Relaxed structures: Fm-3m Ca(100) on P4/mmm MnPt(001)

1 cell of Ca(100) on 1 of MnPt(001), with [01-1] along [110]; the film is strained by +1.7% and +1.7% in the plane and −2.7% along its normal. The learned potential PET-MAD placed the film on the substrate, for up to three pairs of terminations. DFT then relaxed up to 6 Å on each side of the interface, with the rest of the substrate held and the rest of the film rigid, and the same atoms of each slab alone.

The interface (5 Ca, 8 Mn and 8 Pt atoms), relaxed in r2SCAN+rVV10:
21
Lattice="3.9959 0 0 0 3.9959 0 0 0 40.32" pbc="T T F"
Mn 0 0 7.295
Mn 1.998 1.998 7.295
Pt 1.998 0 9.12
Pt 0 1.998 9.12
Mn 0 0 10.944
Mn 1.998 1.998 10.944
Pt 1.998 0 12.768
Pt 0 1.998 12.768
Mn 0 0 14.593
Mn 1.998 1.998 14.593
Pt 3.995 1.998 16.406
Pt 1.998 3.995 16.408
Mn 1.996 1.997 18.263
Mn 3.995 3.995 18.3
Pt 3.993 1.997 20.024
Pt 1.996 3.994 20.018
Ca 1.99 1.994 22.129
Ca 3.98 3.986 25.039
Ca 1.98 1.987 27.735
Ca 3.976 3.98 30.42
Ca 1.98 1.977 33.035

The slab of P4/mmm MnPt(001) alone (8 Mn and 8 Pt atoms), relaxed in r2SCAN+rVV10:
16
Lattice="3.9959 0 0 0 3.9959 0 0 0 25.92" pbc="T T F"
Mn 0 0 6.575
Mn 1.998 1.998 6.575
Pt 1.998 0 8.399
Pt 0 1.998 8.399
Mn 0 0 10.223
Mn 1.998 1.998 10.223
Pt 1.998 0 12.048
Pt 0 1.998 12.048
Mn 0 0 13.872
Mn 1.998 1.998 13.872
Pt 1.998 0 15.678
Pt 0 1.998 15.678
Mn 0 0 17.578
Mn 1.998 1.998 17.578
Pt 1.998 0.001 19.252
Pt 0 1.998 19.252

The strained slab of Fm-3m Ca(100) alone (5 Ca atoms), relaxed in r2SCAN+rVV10:
5
Lattice="3.9959 0 0 0 3.9959 0 0 0 24" pbc="T T F"
Ca 1.976 1.978 6.701
Ca 3.971 3.98 9.317
Ca 1.975 1.987 11.999
Ca 3.971 3.981 14.683
Ca 1.976 1.978 17.299

The interface (5 Ca, 8 Mn and 8 Pt atoms), relaxed in r2SCAN+rVV10:
21
Lattice="3.9959 0 0 0 3.9959 0 0 0 40.32" pbc="T T F"
Pt 1.998 0 7.12
Pt 0 1.998 7.12
Mn 0 0 8.944
Mn 1.998 1.998 8.944
Pt 1.998 0 10.769
Pt 0 1.998 10.769
Mn 0 0 12.593
Mn 1.998 1.998 12.593
Pt 1.998 0 14.418
Pt 0 1.998 14.418
Mn 0.003 0.001 16.233
Mn 2.001 1.999 16.232
Pt 2.005 0.002 18.089
Pt 0.006 1.999 18.08
Mn 0.011 0.002 19.882
Mn 2.006 2 19.879
Ca 2.056 0.01 22.512
Ca 0.079 2.013 25.238
Ca 2.085 0.017 27.935
Ca 0.085 2.01 30.619
Ca 2.085 0.007 33.234
